Relaxed structures from a DFT study of an N vacancy near the interface of Si3N4 on the polar faces of GaN

They can include metastable forms and reference structures, such as a clean host or a free molecule. Learned potentials proposed many of the starting structures, and made any amorphous part.

A periodic cell (Ga75H21N145Si50, charge -3), relaxed in r2SCAN:
291
Lattice="11.4786 0 0 -0.4415 11.4701 0 -0.2932 -0.2245 23.9293" pbc="T T T"
H 7.299 10.263 0.025
N 10.176 1.208 0.431
N 0.049 6.618 0.52
N 9.184 4.39 0.667
N 1.699 0.408 0.824
N 6.998 1.946 0.773
N 3.845 2.696 0.833
N 0.775 3.547 0.821
N 6.148 4.96 0.762
N 3.083 5.756 0.824
N 2.182 8.849 0.819
N 10.552 9.62 0.781
N 4.31 11.076 0.776
N 8.314 7.342 0.918
N 5.282 8.064 0.893
N 7.435 10.384 1.017
Ga 8.744 2.473 1.265
Ga 1.811 7.014 1.341
Ga 9.253 10.954 1.35
Ga 0.414 1.654 1.361
Ga 5.705 3.149 1.419
Ga 10.954 4.849 1.406
Ga 4.766 6.246 1.422
Ga 10.148 7.824 1.35
Ga 0.848 10.165 1.407
Ga 6.545 0.257 1.453
Ga 3.376 0.884 1.469
Ga 2.595 4.078 1.462
Ga 7.862 5.549 1.47
Ga 3.93 9.323 1.498
Ga 7.014 8.595 1.581
N 0.369 1.713 3.33
N 8.802 2.485 3.271
N 10.975 4.789 3.308
N 1.731 7.076 3.309
N 10.129 7.819 3.297
N 9.24 10.907 3.322
N 6.544 0.182 3.4
N 3.478 0.93 3.411
N 5.666 3.247 3.371
N 2.584 3.989 3.396
N 7.893 5.541 3.383
N 4.836 6.302 3.381
N 3.927 9.35 3.411
N 0.815 10.098 3.373
N 7.025 8.594 3.477
Ga 1.684 0.421 4.016
Ga 10.103 1.216 4.003
Ga 7.024 1.981 3.981
Ga 3.911 2.719 4.039
Ga 0.816 3.482 3.997
Ga 9.222 4.25 3.993
Ga 6.126 5.019 4.038
Ga 3.044 5.792 3.988
Ga -0.015 6.559 3.96
Ga 2.134 8.843 4.028
Ga 10.538 9.595 4.037
Ga 7.47 10.413 4.031
Ga 8.391 7.322 4.054
Ga 5.248 8.069 4.074
Ga 4.355 11.143 4.069
N 7.015 1.979 5.943
N 0.838 3.462 5.946
N 9.227 4.264 5.938
N 3.064 5.783 5.942
N 0.032 6.478 5.851
N 1.687 0.415 5.982
N 10.103 1.202 5.96
N 3.917 2.725 5.985
N 6.145 5.03 5.977
N 8.398 7.338 5.985
N 5.25 8.09 6.003
N 2.141 8.86 5.97
N 10.522 9.554 6.005
N 7.459 10.408 5.971
N 4.35 11.149 6.007
Ga 6.566 0.202 6.619
Ga 3.442 0.947 6.639
Ga 0.387 1.702 6.641
Ga 8.775 2.484 6.599
Ga 5.688 3.245 6.609
Ga 2.591 4.01 6.603
Ga 11.01 4.748 6.575
Ga 7.917 5.57 6.609
Ga 4.809 6.296 6.615
Ga 1.739 7.06 6.577
Ga 7.042 8.612 6.603
Ga 3.899 9.36 6.628
Ga 9.23 10.882 6.635
Ga 0.786 10.104 6.675
Ga 10.227 7.699 6.753
N 8.743 2.542 8.549
N 11.002 4.762 8.529
N 7.917 5.675 8.539
N 1.735 7.094 8.519
N 6.978 8.676 8.537
N 6.522 0.229 8.579
N 3.419 0.974 8.596
N 0.387 1.736 8.614
N 5.671 3.278 8.56
N 2.584 4.028 8.562
N 4.791 6.31 8.56
N 3.867 9.373 8.569
N 0.719 10.119 8.645
N 9.177 10.995 8.572
Ga -0.163 6.703 8.908
Ga 9.199 4.355 9.116
Ga 5.233 8.106 9.147
Ga 10.076 1.27 9.203
Ga 6.987 2.01 9.195
Ga 3.899 2.764 9.216
Ga 0.835 3.527 9.238
Ga 6.166 5.075 9.16
Ga 3.006 5.815 9.195
Ga 8.501 7.58 9.174
Ga 2.084 8.871 9.224
Ga 7.437 10.441 9.197
Ga 4.3 11.157 9.18
Ga 1.664 0.42 9.3
Ga 10.353 9.599 9.386
N -0.114 6.712 10.938
N 9.176 4.374 11.053
N 6.123 5.022 11.115
N 2.982 5.836 11.149
N 8.312 7.399 11.101
N 5.23 8.081 11.092
N 4.266 11.123 11.13
N 10.051 1.289 11.151
N 6.982 1.988 11.172
N 3.89 2.792 11.19
N 0.813 3.575 11.242
N 2.12 8.879 11.195
N 7.431 10.431 11.177
N 1.718 0.479 11.314
N 10.551 9.848 11.507
Ga 10.941 4.944 11.575
Ga 6.475 0.176 11.717
Ga 8.763 2.603 11.694
Ga 7.852 5.654 11.714
Ga 4.776 6.285 11.7
Ga 10.073 7.977 11.714
Ga 6.985 8.626 11.717
Ga 3.908 9.307 11.747
Ga 3.495 1.004 11.834
Ga 5.669 3.261 11.777
Ga 1.62 7.093 11.753
Ga 0.332 1.761 11.859
Ga 2.583 4.089 11.918
Ga 9.118 11.057 11.924
Ga 0.91 10.156 12.054
H 0.169 1.6 13.403
N 6.084 -0.05 13.544
H 3.997 1.238 13.535
N 10.787 5.218 13.548
N 8.925 2.967 13.559
N 8.06 5.782 13.649
N 4.987 6.126 13.606
N 9.986 7.816 13.636
N 6.972 8.298 13.616
N 1.385 7.14 13.715
N 5.581 3.192 13.846
N 2.948 4.276 13.803
N 4.051 8.685 13.76
H -0.013 4.547 13.927
N 8.985 0.03 13.976
N 1.597 9.825 13.999
H 6.55 3.414 14.094
Si 9.145 4.588 14.064
Si 8.392 7.424 14.14
H 4.249 9.629 14.127
Si -0.229 6.843 14.246
Si 5.486 7.624 14.195
Si 4.56 4.658 14.339
H 0.427 2.676 14.426
Si 5.455 1.302 14.486
Si 2.38 8.331 14.475
H 9.288 10.993 14.497
Si 6.918 11.205 14.636
Si 8.775 1.736 14.721
N 0.544 3.4 15.146
N 7.178 1.396 15.26
Si 2.17 3.897 15.258
Si 0.891 10.594 15.267
N 1.498 0.805 15.51
N 9.212 4.349 15.736
N 10.661 10.636 15.685
N 3.356 2.719 15.847
N 4.61 0.413 15.917
N 10.065 1.843 15.916
N 5.686 7.642 15.914
N 8.463 7.863 15.859
N 6.568 10.176 15.936
N -0.387 6.787 16.01
N 4.704 4.82 16.082
Si 10.606 3.462 16.156
N 2.792 8.027 16.178
Si -0.132 0.805 16.268
Si 3.002 1.158 16.286
H 9.063 5.143 16.343
N 1.951 5.242 16.4
Si 7.029 8.589 16.433
Si 9.803 7.584 16.888
Si 4.366 7.913 16.903
N 1.284 10.036 16.918
Si 5.244 10.85 16.916
H 6.382 2.012 17.015
Si 4.534 3.323 16.963
Si 0.496 5.746 17.142
Si 3.448 5.377 17.197
Si -0.371 10.201 17.304
N 4.241 9.554 17.548
N 11.067 4.202 17.605
Si 2.502 9.153 17.601
N 5.688 2.335 17.7
H 6.811 6.04 17.826
N 2.575 1.343 17.932
N 10.303 8.91 17.942
N -0.162 0.318 17.998
N 9.397 6.433 18.083
N 4.062 6.679 18.101
N 6.852 0.108 18.171
N 3.5 3.984 18.192
N 7.085 8.758 18.151
H 2.021 0.608 18.344
H 8.744 2.13 18.62
N 0.604 6.735 18.583
Si 7.925 5.985 18.784
Si 2.669 2.721 18.931
Si 7.367 10.349 18.876
Si 10.056 3.877 19.038
Si 5.915 1.264 19.136
N 9.629 2.198 19.117
N 8.348 4.418 19.32
N 2.104 8.832 19.337
Si 10.356 0.681 19.416
Si 10.566 6.503 19.367
N 8.975 10.663 19.502
Si 10.107 9.287 19.644
Si 6.501 8.115 19.715
Si 4.276 6.261 19.82
N 4.974 -0.072 19.942
Si 1.604 7.251 19.937
N 1.29 3.016 19.95
N 3.802 2.292 20.123
N 10.922 4.965 20.064
N 5.425 4.888 20.156
N 7.497 6.848 20.239
N 2.565 5.843 20.265
N 9.897 7.76 20.314
N 4.895 7.908 20.27
N 6.636 9.743 20.313
N 6.395 2.465 20.35
Si 7.113 4.027 20.427
N 2.143 0.303 20.501
Si 1.117 4.636 20.606
N -0.03 9.877 20.597
Si 1.717 10.048 20.582
Si 3.775 0.729 20.792
Si 4.894 3.356 20.751
Si 4.779 9.729 20.799
Si 1.129 1.584 21.042
N 10.991 0.924 21.114
H -0.386 10.698 21.104
N 0.706 7.348 21.546
Si 8.694 7.357 21.469
H 0.168 8.214 21.514
N 3.137 9.864 21.669
Si 7.255 10.087 21.915
N 8.362 0.272 22.141
N 7.367 4.285 22.159
N 0.77 4.811 22.308
N 9.547 6.01 22.347
N 8.199 8.735 22.305
N 4.524 3.619 22.408
N 5.526 10.136 22.394
H 7.576 0.804 22.538
N 4.081 0.923 22.464
Si 9.817 1.231 22.513
N 1.683 2.288 22.519
N 10.127 3.016 22.506
H 5.504 6.092 22.557
Si -0.16 6.223 22.649
Si 8.972 4.376 22.832
Si 3.433 2.388 23.048
Si 0.384 3.331 23.037
Si 5.796 4.699 22.952
Si 4.051 10.813 22.965
H 1.944 8.648 23.727
H 10.198 9.398 23.689
H 7.956 7.269 23.839
H 5.032 7.897 23.803

A periodic cell (Ga75H21N145Si50, charge -2, net moment 1 μB), relaxed in r2SCAN:
291
Lattice="11.4786 0 0 -0.4415 11.4701 0 -0.2932 -0.2245 23.9293" pbc="T T T"
H 7.306 10.268 0.027
N 10.173 1.211 0.44
N 0.046 6.616 0.528
N 9.185 4.39 0.673
N 1.699 0.409 0.831
N 7.001 1.948 0.782
N 3.848 2.696 0.837
N 0.776 3.547 0.825
N 6.147 4.962 0.764
N 3.082 5.757 0.831
N 2.182 8.85 0.822
N 10.553 9.621 0.783
N 4.311 11.077 0.779
N 8.315 7.342 0.921
N 5.282 8.066 0.896
N 7.438 10.386 1.02
Ga 8.745 2.478 1.263
Ga 1.811 7.015 1.342
Ga 10.148 7.826 1.35
Ga 9.254 10.953 1.35
Ga 0.417 1.657 1.362
Ga 5.705 3.152 1.418
Ga 10.956 4.849 1.405
Ga 4.767 6.247 1.42
Ga 0.85 10.165 1.408
Ga 6.544 0.256 1.451
Ga 3.378 0.884 1.468
Ga 2.597 4.076 1.463
Ga 7.86 5.55 1.469
Ga 3.931 9.324 1.499
Ga 7.016 8.597 1.579
N 0.371 1.714 3.332
N 8.806 2.483 3.269
N 10.977 4.79 3.308
N 1.733 7.077 3.311
N 10.13 7.818 3.298
N 9.243 10.907 3.322
N 6.545 0.181 3.399
N 3.479 0.93 3.412
N 5.668 3.247 3.371
N 2.586 3.988 3.398
N 7.894 5.54 3.382
N 4.838 6.302 3.381
N 3.927 9.35 3.413
N 0.815 10.098 3.376
N 7.026 8.594 3.475
Ga 1.686 0.421 4.015
Ga 10.106 1.216 4.004
Ga 7.025 1.98 3.975
Ga 3.913 2.719 4.038
Ga 0.818 3.483 3.996
Ga 9.224 4.251 3.989
Ga 6.127 5.019 4.037
Ga 3.046 5.792 3.985
Ga -0.013 6.56 3.962
Ga 8.39 7.321 4.05
Ga 2.135 8.844 4.028
Ga 10.54 9.593 4.037
Ga 7.47 10.413 4.027
Ga 5.25 8.07 4.072
Ga 4.357 11.143 4.068
N 7.017 1.979 5.938
N 0.839 3.462 5.944
N 9.228 4.263 5.933
N 3.065 5.783 5.939
N 0.032 6.479 5.852
N 1.687 0.414 5.981
N 10.105 1.203 5.959
N 3.918 2.724 5.984
N 6.147 5.029 5.975
N 8.396 7.339 5.981
N 5.249 8.091 6
N 2.14 8.861 5.97
N 10.521 9.552 6.005
N 7.46 10.409 5.966
N 4.35 11.149 6.006
Ga 6.567 0.202 6.615
Ga 3.443 0.947 6.637
Ga 0.389 1.702 6.641
Ga 8.776 2.485 6.596
Ga 5.689 3.244 6.606
Ga 2.593 4.01 6.6
Ga 11.011 4.747 6.572
Ga 7.918 5.57 6.606
Ga 4.811 6.295 6.612
Ga 1.741 7.059 6.573
Ga 7.041 8.614 6.598
Ga 3.9 9.36 6.626
Ga 9.23 10.882 6.634
Ga 0.786 10.104 6.674
Ga 10.222 7.695 6.751
N 8.745 2.544 8.544
N 11.005 4.756 8.523
N 7.921 5.679 8.535
N 1.736 7.092 8.514
N 6.977 8.679 8.531
N 6.522 0.229 8.574
N 3.42 0.971 8.593
N 0.392 1.732 8.612
N 5.672 3.277 8.555
N 2.586 4.027 8.556
N 4.793 6.308 8.555
N 3.867 9.371 8.566
N 0.718 10.117 8.642
N 9.176 11 8.568
Ga -0.153 6.689 8.91
Ga 9.202 4.356 9.114
Ga 5.234 8.104 9.144
Ga 10.077 1.272 9.202
Ga 6.989 2.01 9.191
Ga 3.9 2.763 9.214
Ga 0.839 3.524 9.237
Ga 6.169 5.074 9.158
Ga 3.009 5.814 9.193
Ga 8.499 7.59 9.172
Ga 2.085 8.869 9.224
Ga 7.437 10.443 9.195
Ga 4.301 11.155 9.178
Ga 1.667 0.416 9.302
Ga 10.347 9.604 9.386
N -0.113 6.709 10.932
N 9.179 4.372 11.048
N 10.053 1.288 11.147
N 6.126 5.018 11.112
N 2.984 5.835 11.143
N 8.315 7.398 11.093
N 5.232 8.078 11.087
N 4.268 11.12 11.124
N 6.983 1.987 11.166
N 3.89 2.791 11.181
N 0.816 3.572 11.237
N 2.122 8.878 11.191
N 7.431 10.431 11.173
N 1.724 0.476 11.307
N 10.552 9.847 11.497
Ga 10.943 4.941 11.578
Ga 6.475 0.176 11.713
Ga 8.765 2.602 11.692
Ga 7.855 5.653 11.712
Ga 4.779 6.282 11.699
Ga 10.076 7.974 11.714
Ga 6.986 8.624 11.714
Ga 3.91 9.304 11.745
Ga 3.5 1.003 11.84
Ga 5.667 3.256 11.77
Ga 1.622 7.091 11.753
Ga 0.336 1.758 11.856
Ga 2.585 4.089 11.915
Ga 9.119 11.056 11.923
Ga 0.911 10.153 12.053
H 0.185 1.586 13.398
N 6.085 -0.033 13.541
H 3.937 1.204 13.485
N 10.787 5.217 13.546
N 8.925 2.965 13.555
N 8.06 5.782 13.643
N 4.991 6.118 13.602
N 9.986 7.817 13.633
N 6.971 8.297 13.61
N 1.384 7.141 13.711
N 2.943 4.276 13.799
N 4.05 8.683 13.752
N 5.571 3.168 13.85
H -0.014 4.547 13.929
N 8.991 0.026 13.967
N 1.592 9.828 13.992
H 6.54 3.397 14.093
Si 9.145 4.587 14.063
Si 8.392 7.424 14.139
H 4.25 9.625 14.125
Si -0.229 6.843 14.246
Si 5.486 7.62 14.193
Si 4.553 4.656 14.342
H 0.426 2.674 14.429
Si 5.493 1.313 14.507
Si 2.378 8.333 14.472
H 9.293 10.99 14.494
Si 6.924 11.198 14.63
Si 8.785 1.734 14.719
N 0.54 3.402 15.144
N 7.191 1.392 15.264
Si 2.165 3.9 15.257
Si 0.887 10.596 15.265
N 1.496 0.806 15.51
N 9.209 4.348 15.734
N 10.658 10.638 15.685
N 3.353 2.724 15.844
N 4.617 0.428 15.904
N 10.067 1.844 15.915
N 5.684 7.642 15.91
N 8.462 7.862 15.857
N 6.569 10.175 15.931
N -0.389 6.787 16.009
N 4.701 4.821 16.082
Si 10.604 3.464 16.158
N 2.791 8.03 16.173
Si -0.132 0.805 16.274
Si 3 1.163 16.281
H 9.055 5.14 16.342
N 1.948 5.245 16.398
Si 7.028 8.588 16.432
Si 9.801 7.583 16.888
Si 4.364 7.916 16.9
N 1.28 10.033 16.913
Si 5.247 10.854 16.912
H 6.388 2.023 17.027
Si 4.53 3.326 16.966
Si 0.494 5.748 17.143
Si 3.445 5.38 17.197
Si -0.374 10.2 17.304
N 4.237 9.562 17.539
N 11.066 4.202 17.606
Si 2.5 9.155 17.599
N 5.684 2.339 17.704
H 6.807 6.04 17.829
N 2.579 1.341 17.93
N 10.299 8.91 17.942
N -0.162 0.317 18.003
N 9.394 6.432 18.083
N 4.059 6.683 18.1
N 7.082 8.759 18.15
N 6.849 0.109 18.17
N 3.495 3.987 18.192
H 2.028 0.604 18.341
H 8.742 2.129 18.634
N 0.602 6.737 18.584
Si 7.924 5.984 18.785
Si 2.667 2.72 18.933
Si 7.365 10.35 18.876
Si 10.056 3.877 19.041
Si 5.912 1.264 19.139
N 9.63 2.197 19.125
N 8.348 4.417 19.323
N 2.103 8.833 19.337
Si 10.354 0.678 19.421
Si 10.563 6.502 19.367
N 8.972 10.662 19.506
Si 10.105 9.286 19.645
Si 6.5 8.115 19.714
Si 4.274 6.263 19.82
N 4.973 -0.074 19.945
Si 1.602 7.252 19.938
N 1.289 3.014 19.956
N 3.802 2.292 20.124
N 10.922 4.965 20.068
N 5.424 4.889 20.16
N 7.496 6.849 20.241
N 2.562 5.844 20.267
N 9.896 7.759 20.316
N 4.893 7.91 20.27
N 6.635 9.743 20.314
N 6.395 2.464 20.354
Si 7.113 4.027 20.428
N 2.141 0.303 20.505
Si 1.117 4.638 20.606
N -0.031 9.876 20.598
Si 1.716 10.048 20.583
Si 3.774 0.728 20.794
Si 4.893 3.356 20.753
Si 4.778 9.727 20.801
Si 1.129 1.584 21.048
N 10.988 0.922 21.128
H -0.388 10.694 21.11
Si 8.692 7.357 21.469
H 0.164 8.215 21.518
N 0.704 7.351 21.554
N 3.136 9.863 21.673
Si 7.255 10.084 21.916
N 8.362 0.271 22.149
N 7.367 4.285 22.163
N 0.771 4.812 22.312
N 8.199 8.733 22.311
N 4.523 3.62 22.412
N 9.546 6.011 22.354
N 5.527 10.134 22.399
H 7.572 0.803 22.537
N 4.081 0.923 22.468
Si 9.81 1.237 22.512
N 1.682 2.286 22.526
N 10.126 3.016 22.514
H 5.502 6.097 22.561
Si -0.161 6.223 22.649
Si 8.971 4.377 22.834
Si 5.795 4.701 22.95
Si 3.434 2.388 23.049
Si 0.386 3.333 23.039
Si 4.051 10.813 22.964
H 1.945 8.648 23.73
H 10.195 9.397 23.691
H 7.959 7.27 23.841
H 5.032 7.899 23.806

A periodic cell (Ga75H21N145Si50, charge -2, net moment 1 μB), relaxed in r2SCAN:
291
Lattice="11.4786 0 0 -0.4415 11.4701 0 -0.2932 -0.2245 23.9293" pbc="T T T"
H 7.25 10.345 0.01
N 10.155 1.219 0.439
N 0.022 6.624 0.531
N 9.173 4.395 0.672
N 1.668 0.42 0.844
N 6.977 1.958 0.783
N 3.82 2.707 0.835
N 0.748 3.558 0.833
N 6.11 4.969 0.755
N 2.141 8.852 0.841
N 10.522 9.628 0.784
N 4.288 11.084 0.777
N 3.034 5.77 0.857
N 8.281 7.347 0.907
N 5.234 8.071 0.871
N 7.408 10.409 1.003
Ga 8.725 2.481 1.264
Ga 10.116 7.832 1.344
Ga 9.226 10.966 1.343
Ga 0.385 1.67 1.374
Ga 5.677 3.158 1.413
Ga 10.935 4.869 1.427
Ga 7.83 5.545 1.443
Ga 4.729 6.254 1.413
Ga 1.762 7.023 1.381
Ga 0.814 10.176 1.415
Ga 6.517 0.272 1.46
Ga 3.353 0.892 1.464
Ga 2.564 4.081 1.473
Ga 6.97 8.616 1.526
Ga 3.893 9.333 1.494
N 0.338 1.736 3.348
N 8.782 2.485 3.278
N 10.948 4.827 3.344
N 7.847 5.515 3.349
N 10.074 7.831 3.296
N 9.212 10.915 3.318
N 6.517 0.19 3.406
N 3.452 0.937 3.41
N 5.631 3.242 3.365
N 2.547 3.996 3.412
N 4.787 6.308 3.377
N 1.661 7.084 3.36
N 6.963 8.617 3.422
N 3.883 9.361 3.408
N 0.779 10.111 3.384
Ga 1.657 0.44 4.01
Ga 10.077 1.215 4.015
Ga 6.999 1.988 3.977
Ga 3.878 2.725 4.037
Ga 0.777 3.507 4.021
Ga 9.195 4.253 3.99
Ga 6.076 5.016 4.013
Ga 2.995 5.804 3.997
Ga -0.092 6.603 4.04
Ga 8.302 7.316 3.959
Ga 2.099 8.857 4.037
Ga 10.502 9.604 4.033
Ga 7.444 10.415 4.015
Ga 5.206 8.078 4.05
Ga 4.328 11.151 4.066
N 8.219 7.288 5.85
N 7.001 1.978 5.943
N 9.207 4.257 5.938
N 6.066 5.007 5.949
N 1.669 0.448 5.975
N 10.09 1.187 5.98
N 3.879 2.736 5.985
N 0.786 3.516 5.977
N 2.986 5.809 5.956
N -0.114 6.597 5.982
N 5.19 8.091 5.98
N 2.115 8.878 5.978
N 10.501 9.553 6.005
N 7.454 10.4 5.964
N 4.338 11.158 6.008
Ga 7.841 5.517 6.539
Ga 6.566 0.195 6.61
Ga 3.432 0.958 6.635
Ga 0.37 1.731 6.646
Ga 8.768 2.473 6.599
Ga 5.656 3.227 6.6
Ga 2.558 4.026 6.613
Ga 10.963 4.816 6.633
Ga 4.757 6.296 6.597
Ga 1.667 7.096 6.609
Ga 6.975 8.607 6.553
Ga 3.878 9.369 6.621
Ga 9.921 7.765 6.727
Ga 0.783 10.136 6.652
Ga 9.23 10.859 6.657
N 7.855 5.514 8.474
N 4.783 6.294 8.544
N 1.728 7.137 8.546
N 7.014 8.62 8.498
N 6.595 0.187 8.573
N 3.484 0.994 8.592
N 0.403 1.772 8.621
N 8.797 2.476 8.552
N 5.677 3.232 8.551
N 2.582 4.04 8.572
N 10.998 4.92 8.582
N 3.933 9.371 8.561
N 0.904 10.227 8.605
N 9.308 10.817 8.621
Ga 8.471 7.346 8.9
Ga 9.231 4.313 9.112
Ga 6.128 5.021 9.147
Ga 5.268 8.08 9.132
Ga 10.123 1.18 9.21
Ga 7.021 1.981 9.189
Ga 3.911 2.775 9.222
Ga 0.817 3.587 9.246
Ga 2.999 5.829 9.2
Ga -0.107 6.911 9.21
Ga 2.17 8.902 9.234
Ga 7.507 10.372 9.188
Ga 4.356 11.155 9.172
Ga 1.739 0.497 9.301
Ga 10.72 9.532 9.404
N 8.434 7.405 10.913
N 9.227 4.346 11.044
N 6.178 5.011 11.098
N -0.02 6.64 11.125
N 5.286 8.058 11.073
N 4.314 11.111 11.118
N 10.092 1.259 11.15
N 7.018 1.969 11.164
N 3.932 2.79 11.189
N 0.852 3.545 11.249
N 3.033 5.824 11.151
N 2.181 8.862 11.204
N 7.48 10.401 11.162
N 1.774 0.47 11.313
N 10.62 9.823 11.488
Ga 10.985 4.883 11.644
Ga 7.928 5.665 11.647
Ga 7.065 8.577 11.648
Ga 6.525 0.151 11.709
Ga 8.8 2.577 11.688
Ga 4.83 6.264 11.693
Ga 10.143 7.95 11.725
Ga 3.974 9.294 11.747
Ga 3.551 0.998 11.84
Ga 5.715 3.251 11.776
Ga 1.709 7.075 11.83
Ga 0.376 1.735 11.861
Ga 2.619 4.077 11.92
Ga 9.169 11.023 11.908
Ga 0.979 10.145 12.067
H 0.21 1.565 13.403
N 6.115 -0.051 13.535
H 3.987 1.205 13.494
N 8.955 2.956 13.549
N 10.811 5.199 13.592
N 8.106 5.786 13.589
N 5.023 6.109 13.598
N 10.016 7.818 13.637
N 7.013 8.272 13.56
N 5.598 3.168 13.85
N 2.962 4.276 13.803
N 1.427 7.137 13.761
N 4.088 8.679 13.751
N 9.02 0.014 13.961
H 0 4.532 14.003
N 1.631 9.829 13.998
H 6.565 3.398 14.104
Si 9.162 4.58 14.059
Si 8.423 7.418 14.131
H 4.297 9.621 14.12
Si 5.524 7.612 14.176
Si 4.574 4.651 14.342
Si -0.2 6.837 14.259
H 0.448 2.661 14.445
Si 5.514 1.3 14.496
Si 2.417 8.337 14.492
H 9.32 10.981 14.494
Si 6.953 11.19 14.625
Si 8.809 1.724 14.711
N 0.56 3.388 15.161
N 7.214 1.384 15.253
Si 2.184 3.897 15.264
Si 0.913 10.593 15.269
N 1.52 0.802 15.508
N 9.204 4.337 15.734
N 10.684 10.632 15.681
N 3.374 2.722 15.844
N 4.639 0.422 15.901
N 10.084 1.835 15.913
N 5.711 7.644 15.896
N 8.478 7.853 15.85
N 6.596 10.171 15.928
N -0.375 6.784 16.016
N 4.718 4.822 16.082
Si 10.609 3.458 16.162
N 2.821 8.03 16.183
Si -0.11 0.8 16.271
Si 3.023 1.161 16.28
H 9.057 5.131 16.343
N 1.961 5.243 16.403
Si 7.051 8.585 16.434
Si 9.815 7.579 16.89
Si 4.396 7.915 16.9
N 1.303 10.027 16.916
Si 5.27 10.854 16.91
H 6.404 2.022 17.027
Si 4.547 3.327 16.967
Si 0.506 5.744 17.149
Si 3.461 5.382 17.197
Si -0.354 10.194 17.303
N 4.266 9.56 17.543
N 11.069 4.203 17.606
Si 2.527 9.154 17.606
N 5.7 2.339 17.703
H 6.818 6.036 17.825
N 2.592 1.343 17.927
N 10.312 8.908 17.939
N -0.146 0.313 17.998
N 9.402 6.431 18.084
N 4.084 6.682 18.099
N 6.861 0.11 18.169
N 3.509 3.988 18.191
N 7.095 8.756 18.15
H 2.042 0.605 18.338
H 8.749 2.127 18.619
N 0.611 6.735 18.589
Si 7.931 5.983 18.785
Si 2.676 2.723 18.929
Si 7.375 10.35 18.877
Si 10.06 3.876 19.043
Si 5.92 1.264 19.14
N 9.637 2.196 19.111
N 8.353 4.417 19.327
N 2.116 8.834 19.338
Si 10.363 0.679 19.413
Si 10.571 6.501 19.37
N 8.982 10.662 19.498
Si 10.113 9.286 19.641
Si 6.506 8.116 19.716
Si 4.283 6.264 19.823
N 4.979 -0.073 19.945
Si 1.61 7.254 19.943
N 1.299 3.018 19.954
N 3.811 2.29 20.118
N 10.927 4.964 20.069
N 5.429 4.889 20.161
N 7.5 6.848 20.239
N 2.572 5.847 20.269
N 9.901 7.76 20.314
N 4.899 7.911 20.273
N 6.639 9.745 20.312
N 6.399 2.465 20.357
Si 7.114 4.029 20.431
N 2.144 0.307 20.502
Si 1.121 4.638 20.612
N -0.025 9.878 20.593
Si 1.721 10.052 20.581
Si 3.777 0.73 20.792
Si 4.895 3.355 20.752
Si 4.782 9.73 20.8
Si 1.128 1.587 21.045
N 10.99 0.926 21.117
H -0.383 10.696 21.103
Si 8.696 7.357 21.467
H 0.168 8.217 21.519
N 0.707 7.351 21.555
N 3.139 9.868 21.671
Si 7.259 10.085 21.915
N 8.362 0.273 22.137
N 7.358 4.291 22.166
N 0.769 4.814 22.316
N 9.544 6.011 22.35
N 8.202 8.734 22.306
N 4.509 3.625 22.405
N 5.527 10.142 22.397
H 7.568 0.81 22.508
N 4.075 0.93 22.468
Si 9.811 1.237 22.509
N 1.67 2.29 22.528
N 10.117 3.019 22.508
H 5.489 6.103 22.551
Si -0.165 6.226 22.653
Si 8.965 4.379 22.834
Si 5.778 4.708 22.942
Si 3.419 2.394 23.047
Si 0.371 3.337 23.044
Si 4.048 10.819 22.963
H 1.894 8.628 23.748
H 10.17 9.404 23.692
H 7.939 7.27 23.826
H 4.961 7.895 23.781
